Relaxed structures from a DFT study of these cases:
- an O vacancy with added H and F near the interface of amorphous Al2O3 on amorphous InGaZnO4
- an O vacancy near the interface of amorphous Al2O3 on amorphous InGaZnO4

They can include metastable forms and reference structures, such as a clean host or a free molecule. Learned potentials proposed many of the starting structures, and made any amorphous part.

A periodic cell (Al52FGa20HIn20O157Zn20), relaxed in r2SCAN:
271
Lattice="11 0 0 0 11 0 0 0 25.6374" pbc="T T T"
O 7.596 9.5 0.185
O 0.301 9.927 0.215
Ga 8.306 3.782 0.317
In 2.579 3.952 0.499
O 5.7 7.185 0.618
Zn 7.041 0.284 0.734
Zn 3.592 0.539 0.701
In 9.427 9.101 1.037
Ga 5.695 5.301 1.071
O 8.972 5.355 1.09
In 3.581 7.521 1.082
O 1.4 7.733 1.13
O 5.856 3.241 1.151
In 10.96 6.157 1.203
O 3.842 5.393 1.301
O 3.1 2.205 1.639
O 9.099 2.675 1.58
Zn 10.998 2.898 1.649
O 3.339 9.813 1.594
O 0.415 0.974 1.73
Zn 1.461 9.654 1.848
O 0.952 4.472 2.161
O 5.803 0.3 2.325
O 8.754 10.664 2.37
O 9.622 7.574 2.522
Ga 5.755 2.135 2.552
O 6.379 5.556 2.846
Zn 8.43 5.845 2.957
Ga 10.332 0.322 3.056
O 4.273 7.692 3.087
Ga 2.812 2.034 3.435
Zn 8.831 2.9 3.484
O 0.352 9.742 3.473
In 4.236 9.877 3.506
O 0.988 6.708 3.673
O 7.135 2.123 3.776
O 4.561 2.707 3.871
Zn 4.944 4.723 3.954
Ga 1.291 4.866 3.975
Ga 10.694 7.996 3.981
In 7.338 10.939 4.079
O 2.88 0.373 4.172
O 9.37 4.563 4.229
Zn 2.816 7.116 4.232
O 1.572 2.998 4.332
In 6.011 7.325 4.293
O 10.058 1.482 4.448
O 6 9.394 4.452
O 3.159 5.194 4.564
O 7.927 6.886 4.947
Zn 1.548 10.203 5.021
O 2.892 8.828 5.098
O 8.733 10.047 5.397
Ga 5.684 2.454 5.469
O 6.138 4.258 5.506
Zn 0.085 2.956 5.644
O 10.644 8.143 5.79
O 6.553 0.916 5.877
O 0.814 4.911 5.895
In 8.263 4.976 5.933
O 5.032 6.811 6.117
In 9.713 0.539 6.425
In 2.757 4.098 6.416
In 8.619 8.236 6.545
O 4.105 2.369 6.561
O 0.769 10.758 6.717
Zn 0.238 6.52 6.755
In 3.797 8.251 6.904
Zn 2.684 0.943 7.006
O 9.695 2.62 7.018
O 1.462 2.538 7.153
O 4.108 10.395 7.244
Zn 5.628 5.361 7.333
O 9.348 6.303 7.369
O 1.694 7.647 7.622
In 6.289 10.818 7.572
O 6.973 8.832 7.738
O 7.391 4.4 7.764
Ga 0.733 9.254 7.833
O 8.372 0.407 8.096
O 3.98 4.503 8.105
In 8.038 2.531 8.474
Ga 4.351 2.67 8.522
O 6.013 1.817 8.59
O 10.057 9.023 8.639
In 0.202 3.032 8.763
Zn 8.489 5.501 8.988
O 4.132 8.314 9.01
O 3.219 1.177 9.058
Ga 3.761 10.227 9.11
O 5.925 6.061 9.254
O 1.872 9.784 9.282
O 9.392 3.803 9.624
Zn 2.223 7.64 9.617
In 6.268 8.102 9.56
O 10.796 1.21 9.758
O 5.481 10.392 9.94
In 9.25 10.846 9.939
O 1.666 3.855 10.002
Zn 1.531 0.519 10.066
Ga 9.959 7.86 10.146
Ga 4.644 5.214 10.245
O 8.303 6.988 10.27
O 4.547 3.323 10.402
O 0.493 6.931 10.434
Zn 6.041 1.291 10.501
O 7.981 1.476 10.61
O 3.181 6.332 10.741
Ga 2.847 2.954 11.157
O 9.732 9.326 11.329
In 9.26 2.805 11.589
In 1.229 5.309 11.584
O 2.188 1.327 11.687
O 3.181 9.175 11.727
Zn 7.516 6.113 11.919
Zn 4.798 10.232 11.889
O 5.42 5.861 12.013
Ga 4.159 7.395 11.996
O 10.953 3.689 12.24
O 5.723 8.513 12.201
O 5.203 1.049 12.276
O 8.042 4.344 12.448
O 2.821 4.154 12.54
O 10.114 1.106 12.837
Ga 0.957 1.242 13.03
Ga 9.756 8.838 13.092
O 8.271 7.634 13.256
Ga 2.243 9.069 13.314
Zn 4.351 4.808 13.408
Ga 6.032 1.997 13.488
O 3.199 7.285 13.541
O 0.507 8.254 13.479
O 0.638 5.567 13.694
Ga 6.634 8.284 13.789
O 1.527 10.726 13.921
O 7.744 2.074 14.047
Al 0.057 3.958 14.001
O 5.795 3.674 14.105
Al 7.766 3.957 14.141
O 0.971 2.486 14.369
O 6.825 10.11 14.369
H 7.848 10.107 14.405
O 9.391 9.905 14.581
Al 0.657 6.952 14.68
In 9.475 1.112 14.857
O 9.476 3.774 14.874
O 7.439 5.501 15.075
O 3.135 9.214 15.093
Al 3.628 7.48 15.332
O 5.718 7.568 15.28
O 4.123 5.658 15.355
F 5.394 1.317 15.552
O 10.209 7.232 15.631
Al 1.974 10.424 15.65
O 3.077 3.388 15.832
O 1.971 6.775 15.805
Al 5.809 5.685 15.87
Al 6.426 10.888 15.943
Al 8.651 6.469 16.03
Al 1.419 2.506 16.115
Al 2.443 5.045 16.102
Al 9.819 8.967 16.082
O 0.697 4.253 16.19
O 2.287 0.99 16.312
O 8.041 0.302 16.396
O 8.172 8.215 16.367
O 0.452 9.693 16.365
O 10.586 1.879 16.547
Al 4.568 2.859 16.51
Al 9.889 3.607 16.708
O 5.766 4.095 16.826
O 5.544 9.712 16.828
Al 6.508 8.156 16.979
O 8.967 5.16 17.202
O 8.107 2.837 17.276
O 3.988 7.642 17.31
O 6.663 6.348 17.405
Al 7.323 4.36 17.649
O 2.739 10.144 17.682
Al 7.992 1.218 17.904
O 4.324 1.915 17.931
O 2.586 5.193 17.874
Al 4.188 9.284 17.879
O 1.59 2.573 18.095
Al 0.987 9.591 18.083
Al 2.648 1.028 18.168
Al 2.747 6.866 18.353
O 10.357 3.522 18.538
O 6.51 0.533 18.6
Al 1.19 4.312 18.641
O 1.394 7.958 18.556
O 10.199 9.109 18.567
Al 10.942 1.808 18.706
O 6.774 8.476 18.733
O 0.907 0.21 18.846
O 9.38 0.867 18.887
O 0.156 5.761 18.879
Al 7.244 6.773 19.199
Al 9.505 5.055 19.251
Al 10.728 7.444 19.288
O 7.518 4.75 19.36
O 8.98 6.839 19.362
Al 5.146 1.495 19.488
O 4.576 9.33 19.64
Al 9.512 10.303 19.698
Al 6.404 9.936 19.819
O 3.383 0.861 19.885
O 3.474 6.748 19.964
O 6.03 2.788 20.441
O 1.894 4.26 20.354
O 5.963 6.372 20.359
O 0.5 1.918 20.483
O 8.015 10.171 20.52
Al 1.005 0.198 20.755
Al 6.173 4.609 20.806
Al 4.868 7.748 20.771
O 2.086 9.756 20.846
O 5.612 0.337 20.862
O 9.821 4.705 20.966
O 0.148 7.473 21.009
Al 3.781 10.445 20.974
Al 2.976 5.477 21.076
O 10.479 10.366 21.114
O 6.239 8.765 21.449
Al 1.334 3.02 21.503
O 4.402 4.552 21.617
Al 6.633 1.648 21.835
Al 0.099 5.788 21.849
Al 1.689 8.182 21.792
O 3.645 8.29 22.011
O 1.872 6.298 22.179
Al 7.613 9.614 22.159
O 8.294 2.343 22.254
O 7.214 4.86 22.299
Al 8.895 4.209 22.407
O 2.726 2.455 22.495
O 1.042 0.461 22.558
O 0.496 4.01 22.662
O 3.906 10.948 22.762
Al 4.169 3.373 22.923
Al 10.635 10.248 22.907
O 6.994 0.099 23.002
O 9.085 9.084 23.001
O 5.638 2.408 23.117
O 9.8 5.952 23.091
Al 2.509 0.865 23.328
O 0.79 8.857 23.279
O 5.039 6.439 23.521
Al 4.164 7.91 23.64
Al 6.592 5.77 23.704
Al 9.293 7.468 23.778
Al 5.374 10.833 23.772
Al 8.746 1.753 23.886
O 10.026 0.549 24.187
O 9.342 3.561 24.196
O 7.587 7.179 24.18
O 5.378 9.121 24.241
Al 0.124 3.962 24.352
O 4.076 3.487 24.679
O 2.845 8.041 24.759
O 2.186 0.55 24.983
Al 5.733 2.647 25.02
Al 1.062 8.393 25.021
O 6.71 4.619 25.079
O 5.219 0.827 25.232
O 7.526 1.966 25.171
O 1.005 5.185 25.223
O 10.284 7.671 25.23
Al 6.578 8.236 25.206
O 0.616 2.593 25.34
Al 0.478 0.759 25.511

A periodic cell (Al52FGa20HIn20O157Zn20, charge +2), relaxed in r2SCAN:
271
Lattice="11 0 0 0 11 0 0 0 25.6374" pbc="T T T"
O 7.595 9.524 0.241
Ga 8.274 3.771 0.331
O 0.302 9.948 0.253
In 2.581 3.977 0.482
Zn 6.899 0.298 0.581
O 5.709 7.196 0.635
Zn 3.622 0.537 0.681
Ga 5.702 5.322 1.109
O 8.966 5.352 1.071
In 3.584 7.522 1.084
O 1.401 7.731 1.135
In 9.424 9.114 1.115
O 5.914 3.273 1.181
In 10.952 6.167 1.16
O 3.847 5.404 1.327
O 3.372 9.763 1.524
O 3.123 2.231 1.579
O 9.056 2.67 1.616
Zn 10.956 2.909 1.651
O 0.433 0.997 1.768
Zn 1.505 9.646 1.854
O 5.661 0.328 2.127
O 0.914 4.486 2.163
Ga 5.804 2.095 2.544
O 9.689 7.531 2.578
O 8.865 10.529 2.622
O 6.415 5.578 2.902
Zn 8.476 5.787 2.937
Ga 10.443 0.305 3.143
O 4.362 7.719 3.104
Ga 2.885 1.999 3.361
In 4.425 9.901 3.363
Zn 8.794 2.801 3.522
O 0.475 9.721 3.532
O 1.114 6.721 3.738
O 7.12 1.934 3.852
O 4.615 2.669 3.869
Ga 1.372 4.86 3.929
O 2.992 0.31 4.02
Zn 5.026 4.674 4.022
Ga 10.8 7.982 4.009
O 9.262 4.5 4.241
O 1.679 2.962 4.3
Zn 2.931 7.137 4.283
In 6.104 7.343 4.313
O 6.17 9.417 4.363
In 7.605 10.896 4.394
O 10.034 1.438 4.517
O 3.223 5.185 4.557
Zn 1.744 10.212 4.998
O 7.98 6.93 5.091
O 3.068 8.83 5.191
Ga 5.716 2.296 5.481
Zn 0.04 2.821 5.539
O 6.171 4.113 5.56
O 0.775 4.762 5.794
O 10.76 8.083 5.836
O 8.886 10.073 5.828
In 8.215 4.969 5.945
O 6.596 0.813 6.09
In 2.739 3.881 6.232
O 5.198 6.788 6.183
O 4.092 2.18 6.522
Zn 0.289 6.371 6.646
In 8.738 8.178 6.744
O 0.966 10.635 6.733
In 9.907 0.43 6.991
In 3.955 8.221 6.956
O 1.395 2.405 7.051
O 9.629 2.558 7.076
Zn 2.711 0.816 7.188
Zn 5.593 5.298 7.438
O 9.447 6.183 7.381
O 1.835 7.417 7.544
O 4.123 10.312 7.582
Ga 0.855 9.014 7.661
O 7.405 4.449 7.814
O 3.883 4.455 7.899
In 6.287 10.765 7.869
O 7.044 8.733 7.984
Ga 4.348 2.722 8.415
O 8.303 0.37 8.459
In 7.951 2.542 8.499
O 10.185 8.838 8.466
O 5.968 1.847 8.631
In 0.161 3.003 8.633
Zn 8.587 5.484 9.016
O 4.235 8.021 9.071
O 10.799 0.955 9.17
O 3.089 1.482 9.161
O 1.905 9.577 9.226
Ga 3.781 9.809 9.443
O 5.964 5.797 9.51
Zn 2.255 7.229 9.452
O 9.414 3.766 9.658
In 6.357 7.807 9.689
Zn 1.472 0.338 9.815
O 5.464 10.43 10.036
O 1.431 3.737 10.055
Ga 10.108 7.95 10.092
In 9.242 0.259 10.383
O 4.558 3.284 10.361
O 8.544 6.927 10.353
O 0.564 6.926 10.507
Zn 5.849 1.541 10.606
O 7.816 1.76 10.741
Ga 4.795 5.071 10.69
Ga 2.807 2.66 10.831
O 3.136 6.151 10.802
O 9.757 9.456 11.261
O 2.001 1.097 11.487
In 1.285 5.162 11.62
O 3.311 9.258 11.565
In 9.079 3.162 11.668
O 5.741 8.09 11.741
Ga 4.035 7.265 12.048
Zn 5.052 10.216 11.987
Zn 8.649 6.058 12.201
O 4.992 1.165 12.306
O 10.138 1.354 12.336
O 2.651 3.659 12.404
O 7.662 4.433 12.538
O 10.35 4.693 12.478
O 4.988 5.64 12.464
Ga 0.996 1.343 12.932
Ga 2.074 9.204 12.94
Ga 9.7 9.077 13.072
O 8.37 7.767 13.184
O 0.389 8.297 13.327
Ga 6.603 8.137 13.392
O 2.948 7.604 13.499
Zn 3.922 4.454 13.59
O 6.167 9.948 13.667
Ga 5.818 1.652 13.794
O 1.55 10.744 13.847
O 7.566 2.066 13.967
O 1.349 5.377 13.979
O 0.568 2.542 14.244
Al 7.421 3.967 14.232
Al 10.769 4.46 14.294
O 9.535 10.323 14.411
In 9.508 1.46 14.508
Al 0.653 6.957 14.452
O 5.482 3.352 14.621
O 10.093 6.213 14.832
O 9.189 3.683 14.885
O 5.485 7.802 14.901
O 7.205 5.628 15.023
Al 5.176 9.784 15.115
F 5.045 0.631 15.209
O 3.426 9.441 15.153
O 4.027 5.762 15.335
Al 3.479 7.555 15.277
Al 2.005 10.459 15.616
O 2.869 3.537 15.654
O 1.783 7.062 15.788
Al 2.153 5.207 15.857
Al 8.65 6.403 15.864
Al 1.266 2.562 16.016
Al 5.747 6.227 16.009
O 0.432 4.247 16.111
Al 9.696 9.707 16.091
O 2.202 1.067 16.219
Al 4.545 3.54 16.213
O 8.749 8.186 16.168
O 0.468 9.771 16.334
O 10.443 1.843 16.481
Al 9.7 3.527 16.723
O 5.684 9.645 16.793
O 8.291 10.544 16.822
H 5.065 1.425 17.04
O 5.679 4.646 17.021
O 8.782 5.095 17.12
Al 7.32 8.908 17.134
O 7.909 2.667 17.184
O 3.928 7.636 17.196
O 6.816 7.029 17.258
O 4.688 2.197 17.493
O 2.785 10.163 17.592
Al 7.257 4.234 17.682
O 2.429 5.248 17.67
Al 7.986 1.004 17.811
Al 4.274 9.249 17.816
O 1.516 2.625 17.994
Al 2.477 1.007 18.055
Al 0.97 9.602 18.078
Al 2.715 6.873 18.267
O 10.235 3.521 18.51
O 1.392 7.98 18.533
O 6.477 0.564 18.609
Al 1.142 4.359 18.585
Al 10.877 1.841 18.725
O 10.245 9.187 18.67
O 0.927 0.262 18.794
O 0.094 5.777 18.812
O 9.355 0.892 18.912
O 7.224 8.839 18.89
Al 7.282 7.006 19.072
O 7.502 4.806 19.313
Al 9.446 5.096 19.254
O 8.993 6.874 19.329
Al 10.726 7.482 19.27
Al 5.252 1.635 19.395
O 3.54 1.004 19.528
O 4.66 9.37 19.577
Al 9.434 10.329 19.766
O 3.482 6.776 19.866
Al 6.442 10.103 19.919
O 6.008 6.538 20.232
O 1.897 4.302 20.275
O 0.528 1.956 20.448
O 6.058 2.901 20.38
Al 6.197 4.749 20.746
Al 4.864 7.836 20.742
O 7.994 10.499 20.716
Al 0.952 0.232 20.773
O 2.158 9.903 20.784
Al 3.821 10.639 20.84
O 5.546 0.486 20.855
O 9.824 4.753 20.956
Al 2.971 5.54 21.009
O 0.173 7.516 20.985
O 10.481 10.361 21.134
Al 1.342 3.086 21.468
O 4.416 4.65 21.549
O 6.226 8.898 21.464
Al 6.642 1.744 21.829
Al 0.096 5.841 21.847
Al 1.706 8.232 21.779
O 3.616 8.268 21.984
O 1.871 6.316 22.143
Al 7.595 9.714 22.246
O 8.3 2.411 22.252
O 7.22 4.959 22.259
O 2.753 2.503 22.426
Al 8.89 4.268 22.403
O 1.014 0.529 22.556
O 0.497 4.039 22.648
O 3.872 10.998 22.682
Al 4.172 3.477 22.879
Al 10.624 10.288 22.935
O 6.94 0.189 23.046
O 9.072 9.134 23.038
O 5.655 2.55 23.075
O 9.802 6.006 23.088
Al 2.498 0.921 23.307
O 0.801 8.905 23.274
O 5.044 6.472 23.517
Al 4.149 7.925 23.626
Al 6.594 5.807 23.705
Al 5.311 10.861 23.721
Al 9.281 7.509 23.798
Al 8.75 1.802 23.881
O 10.016 0.581 24.203
O 9.341 3.602 24.2
O 7.58 7.217 24.201
O 5.361 9.158 24.245
Al 0.124 3.969 24.343
O 4.063 3.559 24.645
O 2.834 8.041 24.751
O 2.187 0.574 24.964
Al 5.727 2.738 24.982
Al 1.065 8.423 25.027
O 5.173 0.911 25.134
O 6.689 4.634 25.066
O 7.513 2.009 25.156
O 1.01 5.195 25.209
Al 6.567 8.27 25.224
O 10.275 7.711 25.251
O 0.598 2.609 25.357
Al 0.489 0.777 25.533

A periodic cell (Al52FGa20HIn20O157Zn20, charge +2), relaxed in r2SCAN:
271
Lattice="11 0 0 0 11 0 0 0 25.6374" pbc="T T T"
O 7.582 9.491 0.217
Ga 8.293 3.757 0.32
O 0.281 9.925 0.253
In 2.576 3.943 0.503
O 5.689 7.184 0.633
Zn 6.962 0.265 0.684
Zn 3.558 0.527 0.676
Ga 5.692 5.301 1.078
O 8.967 5.333 1.094
In 3.571 7.508 1.087
O 1.39 7.724 1.146
In 9.413 9.088 1.058
O 5.861 3.235 1.169
In 10.952 6.147 1.185
O 3.838 5.38 1.326
O 3.098 2.19 1.638
O 9.082 2.659 1.605
O 3.336 9.81 1.601
Zn 10.983 2.895 1.655
O 0.422 0.974 1.757
Zn 1.461 9.64 1.862
O 0.931 4.469 2.188
O 5.816 0.276 2.342
O 9.629 7.547 2.543
O 8.783 10.61 2.451
Ga 5.77 2.111 2.557
O 6.383 5.562 2.867
Zn 8.436 5.815 2.949
Ga 10.358 0.305 3.081
O 4.284 7.692 3.099
Ga 2.828 2.007 3.43
Zn 8.822 2.877 3.499
O 0.377 9.725 3.508
In 4.261 9.873 3.494
O 1.013 6.705 3.723
O 7.133 2.085 3.812
O 4.575 2.68 3.88
Zn 4.96 4.691 3.957
Ga 1.32 4.862 3.981
Ga 10.706 7.981 3.993
In 7.358 10.908 4.107
O 2.898 0.352 4.179
O 9.332 4.543 4.258
Zn 2.837 7.116 4.251
In 6.014 7.314 4.302
O 1.625 2.993 4.361
O 10.08 1.458 4.487
O 6.003 9.384 4.487
O 3.185 5.191 4.577
O 7.916 6.895 4.997
Zn 1.581 10.183 5.037
O 2.929 8.818 5.136
Ga 5.715 2.409 5.472
O 6.143 4.224 5.519
O 8.732 10.023 5.466
Zn 0.101 2.925 5.639
O 10.644 8.116 5.805
O 6.61 0.894 5.935
O 0.824 4.868 5.907
In 8.227 4.982 5.942
O 5.082 6.81 6.16
In 2.776 4.011 6.368
In 9.741 0.509 6.452
O 4.136 2.293 6.565
In 8.639 8.212 6.592
Zn 0.252 6.49 6.73
O 0.793 10.716 6.74
In 3.838 8.243 6.926
O 9.722 2.581 7.039
Zn 2.733 0.891 7.055
O 1.483 2.473 7.154
O 4.153 10.355 7.309
Zn 5.613 5.344 7.383
O 9.361 6.278 7.387
O 1.72 7.621 7.616
In 6.324 10.776 7.62
O 7.391 4.391 7.779
O 7.035 8.795 7.846
Ga 0.776 9.225 7.86
O 3.971 4.46 8.04
O 8.405 0.377 8.123
In 8.051 2.511 8.465
Ga 4.378 2.66 8.518
O 6.044 1.808 8.609
O 10.089 9.011 8.64
In 0.217 3.006 8.748
Zn 8.488 5.484 9.004
O 4.166 8.27 9.033
O 3.286 1.129 9.097
Ga 3.833 10.174 9.201
O 5.925 6.022 9.337
O 1.922 9.727 9.316
O 9.397 3.778 9.614
Zn 2.258 7.564 9.582
In 6.263 8.069 9.645
O 10.86 1.159 9.687
O 5.614 10.324 9.916
In 9.308 10.853 9.946
O 1.656 3.844 9.981
Zn 1.585 0.48 10.052
Ga 9.966 7.847 10.139
O 8.31 6.983 10.269
O 4.529 3.315 10.379
Ga 4.684 5.178 10.382
O 0.493 6.909 10.391
Zn 6.075 1.246 10.492
O 8.024 1.45 10.596
O 3.207 6.334 10.765
Ga 2.837 2.928 11.136
O 9.716 9.323 11.303
In 9.233 2.819 11.59
In 1.228 5.303 11.561
O 2.151 1.32 11.67
O 3.392 9.237 11.803
Zn 7.503 6.144 11.966
Ga 4.212 7.38 12.009
O 5.904 8.319 11.958
O 5.395 5.748 12.121
O 5.205 1.108 12.197
O 10.9 3.736 12.229
Zn 5.076 10.189 12.15
O 7.968 4.338 12.449
O 2.798 4.143 12.494
O 10.086 1.117 12.814
Ga 0.935 1.196 13.015
Ga 9.794 8.86 13.083
O 8.333 7.625 13.234
Ga 2.311 9.074 13.303
O 0.558 8.238 13.412
Ga 5.934 1.992 13.528
Zn 4.232 4.792 13.522
O 3.252 7.282 13.543
O 0.704 5.562 13.668
Ga 6.719 8.342 13.734
O 1.538 10.707 13.904
O 7.67 2.166 14.016
Al 0.121 3.959 13.988
O 6.361 10.123 14.002
Al 7.933 3.966 14.154
O 1.01 2.472 14.306
O 5.357 3.437 14.431
Al 0.681 6.953 14.642
O 9.519 9.904 14.561
In 9.37 1.036 14.803
O 9.552 3.709 14.864
O 7.467 5.444 15.06
O 3.165 9.22 15.08
O 5.801 7.561 15.233
Al 3.659 7.493 15.342
F 5.3 1.164 15.434
O 4.148 5.687 15.403
O 10.216 7.184 15.585
Al 1.984 10.407 15.635
Al 6.351 10.746 15.622
O 3.054 3.431 15.842
O 1.983 6.797 15.786
Al 5.853 5.725 15.893
Al 1.46 2.517 16.019
Al 9.884 8.936 16.008
O 0.703 4.248 16.133
Al 2.433 5.08 16.126
Al 8.642 6.47 16.077
O 7.9 0.296 16.223
Al 4.691 2.923 16.219
O 2.269 0.988 16.298
O 8.239 8.258 16.347
O 0.498 9.645 16.368
O 10.68 1.875 16.605
Al 9.956 3.596 16.701
O 5.591 9.704 16.776
O 5.804 4.16 16.872
Al 6.588 8.207 16.962
O 8.999 5.119 17.203
O 8.16 2.783 17.26
O 4.018 7.636 17.309
O 6.78 6.414 17.362
O 2.787 10.118 17.647
Al 7.367 4.294 17.659
Al 7.917 1.132 17.785
O 4.374 2.005 17.78
O 2.539 5.234 17.901
Al 4.258 9.28 17.857
Al 2.725 0.935 18.085
O 1.88 2.727 18.112
H 2.814 3.04 18.082
Al 1.01 9.589 18.085
Al 2.781 6.898 18.379
O 10.465 3.51 18.526
O 6.497 0.51 18.608
O 1.422 7.97 18.591
O 10.242 9.119 18.598
Al 10.829 1.738 18.655
Al 1.143 4.401 18.717
O 6.791 8.515 18.727
O 0.955 0.27 18.762
O 9.32 0.777 18.783
O 0.107 5.805 18.869
Al 7.247 6.809 19.186
Al 9.478 5.093 19.261
Al 10.732 7.479 19.315
Al 5.176 1.543 19.393
O 7.548 4.756 19.351
O 8.974 6.878 19.377
O 4.582 9.338 19.635
Al 9.47 10.268 19.696
O 3.447 0.889 19.769
Al 6.395 9.965 19.825
O 3.479 6.749 19.992
O 5.965 6.387 20.334
O 0.495 1.934 20.4
O 6.029 2.816 20.409
O 1.86 4.298 20.392
O 7.996 10.187 20.548
Al 0.989 0.221 20.725
Al 6.171 4.628 20.8
Al 4.863 7.761 20.785
O 2.104 9.817 20.829
O 5.598 0.374 20.854
Al 3.807 10.513 20.932
O 9.827 4.716 20.96
O 0.162 7.489 21.03
Al 2.971 5.498 21.121
O 10.472 10.385 21.085
Al 1.292 3.009 21.5
O 6.219 8.779 21.466
O 4.4 4.564 21.625
Al 6.617 1.668 21.813
Al 1.7 8.213 21.804
Al 0.1 5.799 21.87
O 3.621 8.289 22.021
O 8.286 2.351 22.246
O 1.861 6.307 22.223
Al 7.595 9.619 22.178
O 7.211 4.871 22.297
Al 8.896 4.215 22.407
O 1.003 0.527 22.522
O 2.713 2.462 22.47
O 0.455 3.986 22.671
O 3.888 10.968 22.741
Al 4.157 3.373 22.917
Al 10.62 10.271 22.89
O 6.986 0.112 23.012
O 9.082 9.09 22.997
O 5.629 2.415 23.112
O 9.79 5.955 23.098
Al 2.482 0.871 23.308
O 0.799 8.91 23.286
O 5.035 6.454 23.535
Al 4.149 7.919 23.649
Al 6.585 5.772 23.707
Al 9.281 7.474 23.78
Al 5.354 10.845 23.753
Al 8.719 1.741 23.877
O 10.013 0.547 24.19
O 9.322 3.553 24.212
O 7.579 7.184 24.192
O 5.364 9.136 24.252
Al 0.106 3.94 24.364
O 4.061 3.479 24.68
O 2.833 8.047 24.776
O 2.155 0.532 24.961
Al 5.722 2.659 25.018
Al 1.053 8.41 25.027
O 6.691 4.616 25.087
O 5.201 0.828 25.231
O 7.509 1.963 25.177
O 0.999 5.162 25.232
O 10.28 7.675 25.232
Al 6.56 8.236 25.211
O 0.601 2.581 25.363
Al 0.457 0.751 25.522
